Relaxed surfaces of ZrNb3O6 (R-3)

Miller indices refer to the conventional cell with roughly a = 8.1 Å, c = 14.8 Å. A slab's termination, or an adsorbate's site, needn't be the most stable one. Unless it was free, the lattice is the bulk crystal's, which may come from another functional.

A (3-1-21) slab (24 Nb, 48 O and 8 Zr atoms), relaxed in r2SCAN:
80
Lattice="6.7717 0 0 1.275 15.77 0 0 0 28.5187" pbc="T T F"
O 7.201 13.411 7.581
O 3.207 12.352 8.449
O 2.406 15.388 8.372
Nb 1.175 12.222 8.898
Nb 7.357 14.849 8.892
O 6.086 11.56 9.456
Nb 3.089 14.13 9.636
O 5.289 14.604 9.629
Zr 4.163 11.074 9.723
O 2.313 7.494 10.23
O 2.086 10.728 10.261
O 5.817 0.671 10.384
O 4.363 9.422 10.917
Nb 6.218 13.14 10.852
Zr 3.964 0.374 11.15
O 5.042 6.422 11.11
O 4.027 12.535 11.073
O 3.266 15.647 11.115
Nb 3.005 6.291 11.581
Nb 2.407 8.924 11.553
Nb 1.391 15.067 11.616
Nb 1.965 12.341 11.65
O 1.144 5.652 12.137
O 7.188 8.705 12.28
O 6.818 11.841 12.291
O 6.101 14.735 12.291
Zr 6.008 5.151 12.382
Nb 4.961 8.148 12.356
O 4.049 1.624 12.738
O 3.915 4.802 12.9
O 2.322 10.557 13.047
O 2.134 13.753 13.1
O 6.164 3.463 13.51
O 6.809 0.547 13.607
Nb 1.293 7.272 13.556
O 5.84 6.639 13.72
Zr 7.029 10.404 13.69
O 5.143 9.655 13.794
Nb 4.811 0.262 14.239
Nb 4.259 3.004 14.19
Nb 3.788 6.403 14.328
Nb 3.236 9.145 14.279
O 4.178 15.523 14.725
O 2.207 2.768 14.799
Zr 2.293 14.773 14.829
O 1.238 8.86 14.911
Nb 6.754 2.135 14.963
O 1.883 5.944 15.009
O 7.187 11.424 15.419
O 7 14.62 15.471
O 4.132 4.605 15.619
O 3.998 7.783 15.781
Zr 2.039 4.256 16.137
O 0.859 0.702 16.239
Nb 3.085 1.259 16.162
O 3.22 10.442 16.228
O 2.504 13.336 16.228
O 6.903 3.755 16.382
Nb 5.041 3.116 16.937
Nb 1.159 10.11 16.902
Nb 7.357 12.836 16.869
Nb 5.64 0.483 16.965
O 3.005 2.985 17.409
Zr 4.082 9.033 17.369
O 6.055 9.53 17.403
O 5.295 12.642 17.445
O 4.958 15.755 17.602
Nb 3.104 12.037 17.666
O 2.23 8.736 18.135
O 5.734 1.913 18.288
O 7.236 14.449 18.258
Zr 5.159 14.103 18.795
O 4.032 10.573 18.889
Nb 6.233 11.047 18.883
O 3.236 13.617 19.062
Nb 1.964 10.328 19.627
Nb 1.375 12.955 19.621
O 6.916 9.789 20.147
O 6.115 12.825 20.07
O 2.121 11.766 20.937

A (21-31) slab (24 Nb, 48 O and 8 Zr atoms), relaxed in r2SCAN:
80
Lattice="6.7717 0 0 -1.275 15.77 0 0 0 28.1288" pbc="T T F"
O 2.956 3.32 7.562
O 0.97 5.416 7.888
Nb 1.133 3.505 8.287
O 0.876 1.394 8.765
O 5.84 3.343 9.053
O 3.754 5.893 9.167
Nb 3.641 3.748 9.288
Zr 5.796 1.225 9.557
Nb 1.72 5.765 9.62
O 3.827 1.703 9.795
O -0.174 13.068 10.177
O -0.136 6.056 10.445
O 4.569 15.145 10.351
Nb 1.948 1.939 10.52
Nb -0.004 3.978 10.848
Zr 4.712 6.333 10.906
Nb 4.815 13.208 10.939
O -0.114 1.874 11.264
O 4.575 4.399 11.344
O 4.564 11.174 11.434
O 2.627 6.374 11.551
O 0.622 15.633 11.615
O 2.745 13.108 11.666
Nb 2.51 4.277 11.93
Nb 0.541 13.548 11.924
Zr 2.673 11.028 12.245
Nb 5.388 15.565 12.282
O 2.689 2.334 12.465
O 0.714 11.484 12.454
O 0.604 4.388 12.748
O 4.875 7.204 12.756
O 4.771 0.037 13.015
O 2.778 9.167 12.988
Nb 5.61 11.743 13.178
Zr 2.872 0.589 13.451
Nb 3.637 13.802 13.486
Nb 2.943 7.234 13.6
O 3.547 11.683 13.926
O 1.44 14.223 13.851
O 2.881 5.167 14.05
O 0.783 0.398 14.079
O 5.614 9.651 14.203
O 0.949 7.112 14.278
Nb -0.554 14.1 14.529
Nb 5.524 7.532 14.643
Zr 0.793 4.975 14.678
Nb 3.551 9.591 14.951
O 5.665 5.527 15.114
O -0.388 12.167 15.141
O 3.06 1.177 15.381
O 4.286 14.13 15.373
O 0.976 3.23 15.663
O 1.675 9.851 15.675
Nb 3.773 5.769 15.847
Zr -0.284 10.307 15.884
Nb 1.154 1.287 16.198
Nb 1.848 7.786 16.205
O 1.767 5.701 16.513
O -0.355 8.227 16.463
O -0.238 14.96 16.578
O 4.597 10.16 16.695
O 5.861 1.165 16.785
O 3.778 3.691 16.865
Nb 4.346 8.126 17.19
Zr 4.449 15.002 17.223
Nb 3.668 1.586 17.281
Nb 1.716 3.625 17.609
O 2.525 15.278 17.684
O 4.592 6.189 17.778
O 2.563 8.266 17.952
O -0.162 3.861 18.333
Nb 0.67 15.569 18.509
Zr 4.64 4.339 18.572
Nb 0.024 1.817 18.841
O 5.407 15.441 18.962
O 4.596 2.221 19.076
O 2.789 4.17 19.364
Nb 2.532 2.059 19.842
O 2.694 0.149 20.241
O 0.709 2.244 20.567
